Relaxed structures from a DFT study of WF6 adsorbed on hydroxylated wurtzite ZnO(10-10), with 3.0 terminal OH, 3.0 bridging OH and 3.0 H2O per nm²

They can include metastable forms and reference structures, such as a clean host or a free molecule. Learned potentials proposed many of the starting structures, and made any amorphous part.

A slab (F6H32O80WZn64), relaxed in r2SCAN+rVV10 with the first 88 atoms held:
183
Lattice="12.9027 0 0 0 10.3924 0 0 0 35" pbc="T T F"
H 1.854 4.167 5.003
H 8.318 4.17 5.008
H 1.847 9.373 5
H 8.319 9.37 5.009
H 6.069 4.037 5.57
H 12.515 4.037 5.569
H 6.075 9.238 5.571
H 12.517 9.236 5.568
O 1.286 4.003 5.761
O 5.088 4.026 5.765
O 7.744 4.007 5.762
O 11.533 4.026 5.764
O 1.282 9.206 5.76
O 5.092 9.226 5.764
O 7.747 9.205 5.763
O 11.533 9.224 5.76
H 4.942 3.122 6.176
H 11.389 3.121 6.174
H 4.946 8.321 6.171
H 11.388 8.32 6.169
H 1.544 2.453 6.562
H 7.999 2.456 6.565
H 1.546 7.647 6.561
H 8.002 7.651 6.565
O 4.84 1.925 7.349
O 11.291 1.925 7.347
Zn 1.596 5.087 7.326
Zn 8.048 5.091 7.327
O 4.841 7.121 7.347
O 11.292 7.121 7.347
Zn 1.595 10.286 7.326
Zn 8.048 10.287 7.33
Zn 4.858 0.016 7.388
Zn 11.307 0.016 7.384
O 1.598 1.899 7.387
O 8.049 1.902 7.389
Zn 4.857 5.213 7.388
Zn 11.308 5.212 7.388
O 1.599 7.095 7.386
O 8.051 7.097 7.39
Zn 3.285 2.573 8.286
Zn 6.37 2.577 8.334
Zn 9.738 2.574 8.288
Zn 12.822 2.575 8.333
O 3.223 4.545 8.29
O 9.675 4.546 8.292
Zn 3.287 7.769 8.285
Zn 6.372 7.772 8.333
Zn 9.739 7.77 8.288
Zn 12.823 7.772 8.332
O 3.223 9.742 8.289
O 9.676 9.742 8.292
O 0.008 4.541 8.365
O 6.46 4.542 8.366
O 0.007 9.737 8.365
O 6.46 9.737 8.367
O 3.217 1.942 10.145
O 9.669 1.943 10.146
O 3.217 7.139 10.144
O 9.669 7.139 10.147
O 0 1.941 10.18
O 6.451 1.942 10.181
Zn 0.002 5.164 10.217
Zn 3.221 5.161 10.169
Zn 6.453 5.164 10.218
Zn 9.673 5.161 10.171
O 0 7.138 10.18
O 6.451 7.138 10.181
Zn 0.001 10.359 10.217
Zn 3.221 10.357 10.169
Zn 6.452 10.36 10.218
Zn 9.673 10.357 10.171
Zn 1.617 2.58 11.08
Zn 4.825 2.575 11.082
Zn 8.068 2.58 11.08
Zn 11.278 2.576 11.082
O 1.624 4.546 11.136
O 4.824 4.545 11.131
O 8.075 4.546 11.136
O 11.277 4.545 11.132
Zn 1.617 7.777 11.079
Zn 4.826 7.771 11.081
Zn 8.068 7.777 11.08
Zn 11.279 7.772 11.082
O 1.623 9.742 11.136
O 4.824 9.74 11.131
O 8.075 9.743 11.136
O 11.276 9.74 11.132
O 1.601 1.974 12.95
O 1.609 7.151 12.938
Zn 1.625 0.007 12.979
O 4.843 1.96 12.955
O 8.04 1.961 12.951
O 11.291 1.959 12.957
Zn 1.601 5.186 12.988
Zn 4.846 5.188 12.987
Zn 8.052 5.186 12.988
Zn 11.286 5.189 12.984
O 4.859 7.16 12.963
O 8.056 7.151 12.956
O 11.277 7.157 12.961
Zn 4.846 10.377 12.985
Zn 8.053 10.38 12.99
Zn 11.28 10.374 12.987
Zn 0 2.583 13.904
Zn 3.222 2.583 13.88
Zn 6.443 2.584 13.923
Zn 9.66 2.574 13.865
O 9.673 4.549 13.917
O 3.218 4.555 13.894
O 12.891 4.561 13.945
Zn 0.005 7.795 13.871
Zn 3.221 7.784 13.868
Zn 6.469 7.769 13.947
Zn 9.656 7.759 13.918
O 6.452 9.748 13.927
O 9.663 9.731 13.898
O 0.013 9.767 13.89
O 3.224 9.757 13.904
O 6.456 4.564 13.951
O 9.642 1.941 15.707
O 3.201 1.971 15.727
Zn 3.282 5.189 15.736
Zn 9.662 5.189 15.747
O 3.205 7.15 15.709
O 0.015 7.184 15.728
Zn 3.298 0.005 15.755
O 0.021 1.973 15.779
O 6.425 1.953 15.79
Zn 6.383 5.22 15.811
Zn 12.892 5.246 15.778
O 9.649 7.12 15.785
O 6.513 7.179 15.829
Zn 6.372 10.366 15.791
Zn 9.721 10.354 15.75
Zn 12.883 10.38 15.752
Zn 4.817 7.824 16.647
Zn 11.267 2.435 16.684
Zn 4.807 2.632 16.711
O 11.285 4.424 16.667
O 1.605 4.53 16.716
O 4.819 4.545 16.722
O 8.058 4.457 16.706
Zn 11.273 7.874 16.66
O 1.629 9.706 16.69
O 4.821 9.726 16.729
O 8.047 9.731 16.699
O 11.312 9.774 16.651
Zn 8.049 2.439 16.764
Zn 1.627 2.523 16.791
Zn 1.609 7.705 16.776
Zn 8.137 7.727 16.96
H 1.683 5.111 17.53
H 1.666 10.258 17.519
H 8.123 10.275 17.529
H 8.128 4.841 17.599
H 11.147 4.828 17.552
H 4.662 5.693 17.834
H 4.728 0.545 17.933
H 11.19 0.484 18.005
F 11.828 6.629 18.139
O 1.926 1.411 18.322
O 8.408 1.417 18.34
O 4.573 1.451 18.323
O 1.977 6.614 18.313
O 4.565 6.603 18.275
O 11.032 1.402 18.36
H 3.59 1.454 18.522
O 7.247 6.649 18.49
H 3.58 6.654 18.512
O 9.655 8.023 18.454
H 10.044 1.419 18.555
F 9.858 5.472 18.647
H 6.294 6.718 18.698
H 1.359 6.753 19.04
H 1.374 1.551 19.096
H 7.883 1.589 19.127
H 7.755 6.571 19.333
W 10.499 7.095 19.702
F 12.001 8.252 19.766
F 11.515 5.743 20.532
F 8.845 6.46 20.497
F 10.209 8.147 21.209

A slab (F6H32O80WZn64), relaxed in r2SCAN+rVV10 with the first 88 atoms held:
183
Lattice="12.9027 0 0 0 10.3924 0 0 0 35" pbc="T T F"
H 1.854 4.167 5.003
H 8.318 4.17 5.008
H 1.847 9.373 5
H 8.319 9.37 5.009
H 6.069 4.037 5.57
H 12.515 4.037 5.569
H 6.075 9.238 5.571
H 12.517 9.236 5.568
O 1.286 4.003 5.761
O 5.088 4.026 5.765
O 7.744 4.007 5.762
O 11.533 4.026 5.764
O 1.282 9.206 5.76
O 5.092 9.226 5.764
O 7.747 9.205 5.763
O 11.533 9.224 5.76
H 4.942 3.122 6.176
H 11.389 3.121 6.174
H 4.946 8.321 6.171
H 11.388 8.32 6.169
H 1.544 2.453 6.562
H 7.999 2.456 6.565
H 1.546 7.647 6.561
H 8.002 7.651 6.565
O 4.84 1.925 7.349
O 11.291 1.925 7.347
Zn 1.596 5.087 7.326
Zn 8.048 5.091 7.327
O 4.841 7.121 7.347
O 11.292 7.121 7.347
Zn 1.595 10.286 7.326
Zn 8.048 10.287 7.33
Zn 4.858 0.016 7.388
Zn 11.307 0.016 7.384
O 1.598 1.899 7.387
O 8.049 1.902 7.389
Zn 4.857 5.213 7.388
Zn 11.308 5.212 7.388
O 1.599 7.095 7.386
O 8.051 7.097 7.39
Zn 3.285 2.573 8.286
Zn 6.37 2.577 8.334
Zn 9.738 2.574 8.288
Zn 12.822 2.575 8.333
O 3.223 4.545 8.29
O 9.675 4.546 8.292
Zn 3.287 7.769 8.285
Zn 6.372 7.772 8.333
Zn 9.739 7.77 8.288
Zn 12.823 7.772 8.332
O 3.223 9.742 8.289
O 9.676 9.742 8.292
O 0.008 4.541 8.365
O 6.46 4.542 8.366
O 0.007 9.737 8.365
O 6.46 9.737 8.367
O 3.217 1.942 10.145
O 9.669 1.943 10.146
O 3.217 7.139 10.144
O 9.669 7.139 10.147
O 0 1.941 10.18
O 6.451 1.942 10.181
Zn 0.002 5.164 10.217
Zn 3.221 5.161 10.169
Zn 6.453 5.164 10.218
Zn 9.673 5.161 10.171
O 0 7.138 10.18
O 6.451 7.138 10.181
Zn 0.001 10.359 10.217
Zn 3.221 10.357 10.169
Zn 6.452 10.36 10.218
Zn 9.673 10.357 10.171
Zn 1.617 2.58 11.08
Zn 4.825 2.575 11.082
Zn 8.068 2.58 11.08
Zn 11.278 2.576 11.082
O 1.624 4.546 11.136
O 4.824 4.545 11.131
O 8.075 4.546 11.136
O 11.277 4.545 11.132
Zn 1.617 7.777 11.079
Zn 4.826 7.771 11.081
Zn 8.068 7.777 11.08
Zn 11.279 7.772 11.082
O 1.623 9.742 11.136
O 4.824 9.74 11.131
O 8.075 9.743 11.136
O 11.276 9.74 11.132
O 8.046 1.96 12.948
O 8.062 7.159 12.944
O 1.607 1.962 12.963
O 4.827 1.961 12.971
O 11.28 1.955 12.952
Zn 1.599 5.195 12.983
Zn 4.832 5.181 12.987
Zn 8.073 5.192 12.983
Zn 11.284 5.186 12.986
O 1.594 7.166 12.951
O 4.831 7.16 12.959
O 11.291 7.157 12.956
Zn 1.608 10.385 12.992
Zn 4.83 10.383 12.986
Zn 8.078 10.388 12.98
Zn 11.294 10.375 12.989
Zn 3.214 2.563 13.924
Zn 6.45 2.583 13.912
Zn 9.657 2.583 13.886
Zn 12.889 2.584 13.891
O 3.206 4.531 13.879
O 6.461 4.554 13.892
O 9.673 4.555 13.913
O 12.9 4.56 13.923
Zn 3.208 7.813 13.863
Zn 6.459 7.773 13.892
Zn 9.67 7.776 13.892
Zn 12.893 7.775 13.92
O 9.677 9.749 13.911
O 0.007 9.753 13.938
O 6.458 9.75 13.896
O 3.219 9.789 13.954
Zn 6.494 0.021 15.725
O 9.624 1.95 15.725
Zn 3.258 5.192 15.71
O 3.172 7.159 15.694
O 9.653 7.152 15.733
Zn 3.24 0.021 15.82
O 3.194 1.975 15.834
O 6.439 1.966 15.789
O 12.874 1.952 15.758
Zn 6.437 5.171 15.753
Zn 9.734 5.189 15.768
Zn 12.807 5.192 15.783
O 6.495 7.147 15.755
O 12.875 7.161 15.794
Zn 9.747 10.383 15.763
Zn 12.82 10.376 15.799
O 4.879 9.602 16.546
O 4.83 4.608 16.621
Zn 4.828 7.628 16.636
Zn 1.561 2.553 16.73
Zn 11.228 2.624 16.664
Zn 4.836 2.696 16.722
O 1.603 4.537 16.684
O 8.07 4.486 16.713
O 11.275 4.525 16.728
Zn 11.248 7.82 16.727
O 1.598 9.678 16.724
O 8.074 9.706 16.704
O 11.279 9.73 16.745
Zn 8.048 2.484 16.845
Zn 1.598 7.659 16.773
Zn 8.074 7.713 16.802
H 1.665 5.093 17.516
H 8.103 5.057 17.532
H 4.986 9.853 17.513
H 8.141 10.287 17.527
H 1.708 10.055 17.617
H 11.204 0.535 17.904
H 4.729 5.687 17.926
H 11.168 5.733 17.948
O 8.46 1.349 18.324
O 11.079 1.445 18.313
O 1.937 6.575 18.314
O 4.601 6.601 18.316
O 8.361 6.586 18.323
O 11.008 6.638 18.335
F 3.399 0.281 18.523
H 10.091 1.45 18.539
O 1.07 1.719 18.464
H 3.628 6.628 18.541
H 10.024 6.638 18.53
O 5.021 2.254 18.573
H 0.174 1.81 18.824
F 5.65 10.072 18.841
H 7.867 1.36 19.092
H 1.425 6.745 19.11
H 7.816 6.759 19.097
H 1.761 1.726 19.201
W 4.688 1.104 19.878
F 2.87 1.855 20.158
F 6.507 1.054 20.447
F 4.125 10.022 20.895
F 4.774 2.239 21.35

A slab (F6H32O80WZn64), relaxed in r2SCAN+rVV10 with the first 88 atoms held:
183
Lattice="12.9027 0 0 0 10.3924 0 0 0 35" pbc="T T F"
H 1.854 4.167 5.003
H 8.318 4.17 5.008
H 1.847 9.373 5
H 8.319 9.37 5.009
H 6.069 4.037 5.57
H 12.515 4.037 5.569
H 6.075 9.238 5.571
H 12.517 9.236 5.568
O 1.286 4.003 5.761
O 5.088 4.026 5.765
O 7.744 4.007 5.762
O 11.533 4.026 5.764
O 1.282 9.206 5.76
O 5.092 9.226 5.764
O 7.747 9.205 5.763
O 11.533 9.224 5.76
H 4.942 3.122 6.176
H 11.389 3.121 6.174
H 4.946 8.321 6.171
H 11.388 8.32 6.169
H 1.544 2.453 6.562
H 7.999 2.456 6.565
H 1.546 7.647 6.561
H 8.002 7.651 6.565
O 4.84 1.925 7.349
O 11.291 1.925 7.347
Zn 1.596 5.087 7.326
Zn 8.048 5.091 7.327
O 4.841 7.121 7.347
O 11.292 7.121 7.347
Zn 1.595 10.286 7.326
Zn 8.048 10.287 7.33
Zn 4.858 0.016 7.388
Zn 11.307 0.016 7.384
O 1.598 1.899 7.387
O 8.049 1.902 7.389
Zn 4.857 5.213 7.388
Zn 11.308 5.212 7.388
O 1.599 7.095 7.386
O 8.051 7.097 7.39
Zn 3.285 2.573 8.286
Zn 6.37 2.577 8.334
Zn 9.738 2.574 8.288
Zn 12.822 2.575 8.333
O 3.223 4.545 8.29
O 9.675 4.546 8.292
Zn 3.287 7.769 8.285
Zn 6.372 7.772 8.333
Zn 9.739 7.77 8.288
Zn 12.823 7.772 8.332
O 3.223 9.742 8.289
O 9.676 9.742 8.292
O 0.008 4.541 8.365
O 6.46 4.542 8.366
O 0.007 9.737 8.365
O 6.46 9.737 8.367
O 3.217 1.942 10.145
O 9.669 1.943 10.146
O 3.217 7.139 10.144
O 9.669 7.139 10.147
O 0 1.941 10.18
O 6.451 1.942 10.181
Zn 0.002 5.164 10.217
Zn 3.221 5.161 10.169
Zn 6.453 5.164 10.218
Zn 9.673 5.161 10.171
O 0 7.138 10.18
O 6.451 7.138 10.181
Zn 0.001 10.359 10.217
Zn 3.221 10.357 10.169
Zn 6.452 10.36 10.218
Zn 9.673 10.357 10.171
Zn 1.617 2.58 11.08
Zn 4.825 2.575 11.082
Zn 8.068 2.58 11.08
Zn 11.278 2.576 11.082
O 1.624 4.546 11.136
O 4.824 4.545 11.131
O 8.075 4.546 11.136
O 11.277 4.545 11.132
Zn 1.617 7.777 11.079
Zn 4.826 7.771 11.081
Zn 8.068 7.777 11.08
Zn 11.279 7.772 11.082
O 1.623 9.742 11.136
O 4.824 9.74 11.131
O 8.075 9.743 11.136
O 11.276 9.74 11.132
Zn 1.602 0 12.986
Zn 8.062 0.001 12.987
O 1.601 1.967 12.959
O 4.834 1.959 12.954
O 8.061 1.969 12.965
O 11.291 1.964 12.969
Zn 1.607 5.193 12.985
Zn 4.832 5.184 12.98
Zn 8.069 5.183 12.994
Zn 11.299 5.185 12.981
O 1.593 7.162 12.95
O 4.834 7.156 12.952
O 8.055 7.157 12.952
O 11.295 7.159 12.954
Zn 4.835 10.382 12.978
Zn 11.292 10.385 12.984
Zn -0.001 2.586 13.926
Zn 3.219 2.586 13.896
Zn 6.44 2.581 13.903
Zn 9.676 2.571 13.919
O 9.687 4.541 13.889
O 0.007 4.563 13.927
O 3.215 4.557 13.899
O 6.447 4.554 13.905
Zn 3.212 7.779 13.874
Zn 6.446 7.774 13.897
Zn 9.672 7.799 13.868
Zn 12.898 7.777 13.92
O -0.001 9.756 13.928
O 3.218 9.753 13.897
O 6.45 9.752 13.911
O 9.672 9.774 13.919
Zn 3.286 0 15.732
O 3.237 1.962 15.747
Zn 3.283 5.199 15.744
Zn 9.81 5.219 15.72
O 3.198 7.167 15.723
O 9.686 7.178 15.709
O 6.44 1.944 15.778
O -0.001 1.967 15.801
O 9.65 1.956 15.805
Zn 6.348 5.198 15.762
Zn 12.853 5.196 15.788
O 6.415 7.17 15.772
O 12.897 7.171 15.797
Zn 6.378 10.373 15.764
Zn 9.744 10.381 15.778
Zn 12.834 10.39 15.782
O 8.093 4.594 16.546
Zn 4.849 2.643 16.746
Zn 8.033 2.617 16.683
O 1.621 4.51 16.702
O 4.811 4.545 16.706
O 11.309 4.543 16.724
Zn 8.061 7.622 16.736
Zn 4.801 7.823 16.707
Zn 11.269 7.827 16.727
O 8.055 9.639 16.654
O 1.617 9.715 16.691
O 4.824 9.744 16.735
Zn 1.629 2.504 16.765
Zn 11.271 2.646 16.756
Zn 1.615 7.706 16.773
O 11.287 9.745 16.752
H 8.141 5.056 17.425
H 1.674 5.068 17.525
H 8.049 10.065 17.528
H 1.68 10.267 17.514
H 4.705 0.421 17.804
H 11.327 0.473 17.884
H 4.744 5.737 17.926
H 11.191 5.737 17.935
O 4.578 1.32 18.311
F 7.973 1.286 18.302
O 2.003 1.421 18.326
O 11.393 1.386 18.327
O 1.929 6.617 18.326
O 4.585 6.643 18.321
O 8.413 6.588 18.3
O 11.031 6.641 18.33
H 3.575 1.366 18.503
F 6.753 3.293 18.501
H 3.605 6.644 18.521
H 10.041 6.633 18.518
F 9.205 3.332 18.871
H 10.682 1.446 18.986
H 1.439 1.561 19.092
H 7.83 6.63 19.064
H 1.367 6.773 19.09
H 5.611 1.442 19.473
W 7.841 2.52 19.969
O 6.308 1.578 20.204
F 9.287 1.328 20.259
F 7.582 4.288 20.476
F 7.987 2.445 21.817

A slab (H32O80Zn64), relaxed in r2SCAN+rVV10 with the first 88 atoms held:
176
Lattice="12.9027 0 0 0 10.3924 0 0 0 31" pbc="T T F"
H 1.854 4.167 5.003
H 8.318 4.17 5.008
H 1.847 9.373 5
H 8.319 9.37 5.009
H 6.069 4.037 5.57
H 12.515 4.037 5.569
H 6.075 9.238 5.571
H 12.517 9.236 5.568
O 1.286 4.003 5.761
O 5.088 4.026 5.765
O 7.744 4.007 5.762
O 11.533 4.026 5.764
O 1.282 9.206 5.76
O 5.092 9.226 5.764
O 7.747 9.205 5.763
O 11.533 9.224 5.76
H 4.942 3.122 6.176
H 11.389 3.121 6.174
H 4.946 8.321 6.171
H 11.388 8.32 6.169
H 1.544 2.453 6.562
H 7.999 2.456 6.565
H 1.546 7.647 6.561
H 8.002 7.651 6.565
O 4.84 1.925 7.349
O 11.291 1.925 7.347
Zn 1.596 5.087 7.326
Zn 8.048 5.091 7.327
O 4.841 7.121 7.347
O 11.292 7.121 7.347
Zn 1.595 10.286 7.326
Zn 8.048 10.287 7.33
Zn 4.858 0.016 7.388
Zn 11.307 0.016 7.384
O 1.598 1.899 7.387
O 8.049 1.902 7.389
Zn 4.857 5.213 7.388
Zn 11.308 5.212 7.388
O 1.599 7.095 7.386
O 8.051 7.097 7.39
Zn 3.285 2.573 8.286
Zn 6.37 2.577 8.334
Zn 9.738 2.574 8.288
Zn 12.822 2.575 8.333
O 3.223 4.545 8.29
O 9.675 4.546 8.292
Zn 3.287 7.769 8.285
Zn 6.372 7.772 8.333
Zn 9.739 7.77 8.288
Zn 12.823 7.772 8.332
O 3.223 9.742 8.289
O 9.676 9.742 8.292
O 0.008 4.541 8.365
O 6.46 4.542 8.366
O 0.007 9.737 8.365
O 6.46 9.737 8.367
O 3.217 1.942 10.145
O 9.669 1.943 10.146
O 3.217 7.139 10.144
O 9.669 7.139 10.147
O 0 1.941 10.18
O 6.451 1.942 10.181
Zn 0.002 5.164 10.217
Zn 3.221 5.161 10.169
Zn 6.453 5.164 10.218
Zn 9.673 5.161 10.171
O 0 7.138 10.18
O 6.451 7.138 10.181
Zn 0.001 10.359 10.217
Zn 3.221 10.357 10.169
Zn 6.452 10.36 10.218
Zn 9.673 10.357 10.171
Zn 1.617 2.58 11.08
Zn 4.825 2.575 11.082
Zn 8.068 2.58 11.08
Zn 11.278 2.576 11.082
O 1.624 4.546 11.136
O 4.824 4.545 11.131
O 8.075 4.546 11.136
O 11.277 4.545 11.132
Zn 1.617 7.777 11.079
Zn 4.826 7.771 11.081
Zn 8.068 7.777 11.08
Zn 11.279 7.772 11.082
O 1.623 9.742 11.136
O 4.824 9.74 11.131
O 8.075 9.743 11.136
O 11.276 9.74 11.132
O 8.02 1.955 12.944
O 8.021 7.144 12.936
O 11.333 7.153 12.938
O 1.603 1.968 12.952
O 4.843 1.957 12.955
O 11.315 1.958 12.952
Zn 1.604 5.2 12.989
Zn 4.851 5.186 12.996
Zn 8.037 5.178 12.991
Zn 11.296 5.191 12.979
O 1.582 7.169 12.979
O 4.854 7.162 12.98
Zn 1.618 10.388 12.986
Zn 4.851 10.373 12.988
Zn 8.028 10.38 12.988
Zn 11.31 10.38 12.979
Zn 9.657 2.559 13.827
O 9.683 4.52 13.844
Zn 9.671 7.789 13.769
Zn 0.009 2.598 13.904
Zn 3.226 2.587 13.876
Zn 6.438 2.606 13.928
O 3.213 4.563 13.904
Zn 3.221 7.783 13.886
O 0.015 9.749 13.925
O 6.446 9.719 13.936
O 3.224 9.756 13.906
O 9.672 9.754 13.852
O 6.446 4.583 13.974
O 12.897 4.582 13.973
Zn 6.465 7.737 13.989
Zn 12.884 7.776 13.973
O 9.693 7.087 15.549
O 9.647 1.945 15.672
O 3.21 1.965 15.725
Zn 3.322 5.205 15.745
Zn 9.563 5.16 15.671
O 3.205 7.17 15.746
Zn 9.735 10.378 15.698
O 6.423 1.944 15.781
O 0.02 1.976 15.779
Zn 12.869 5.264 15.797
Zn 3.315 10.391 15.75
Zn 6.382 10.373 15.791
Zn 12.857 10.375 15.777
Zn 6.484 5.152 15.914
O 6.55 7.165 15.913
O 12.804 7.208 15.909
Zn 11.25 2.475 16.626
O 8.078 9.728 16.643
Zn 4.822 2.639 16.699
Zn 8.053 2.559 16.72
O 1.603 4.54 16.707
O 4.829 4.547 16.738
O 8.112 4.493 16.736
O 11.261 4.472 16.689
Zn 4.85 7.817 16.727
O 1.629 9.728 16.702
O 4.83 9.726 16.741
O 11.284 9.786 16.687
Zn 1.636 2.526 16.76
Zn 1.612 7.73 16.782
Zn 8.231 7.699 16.771
Zn 11.081 7.867 16.752
H 1.674 5.087 17.534
H 1.675 10.294 17.52
H 8.158 10.269 17.471
H 10.982 4.705 17.602
H 4.733 0.537 17.907
H 11.148 0.524 17.92
H 4.724 5.724 17.919
H 8.907 4.697 18.136
O 9.643 7.627 18.142
O 1.919 1.442 18.328
O 4.59 1.442 18.319
O 10.998 1.435 18.322
O 8.393 1.459 18.288
O 1.912 6.632 18.343
O 4.576 6.628 18.331
H 3.612 1.457 18.52
H 10.002 1.45 18.49
H 3.594 6.646 18.512
H 9.651 6.802 18.648
O 9.633 4.85 18.822
H 7.781 1.555 19.023
H 1.342 1.601 19.079
H 1.414 6.838 19.137
H 9.501 4.197 19.514
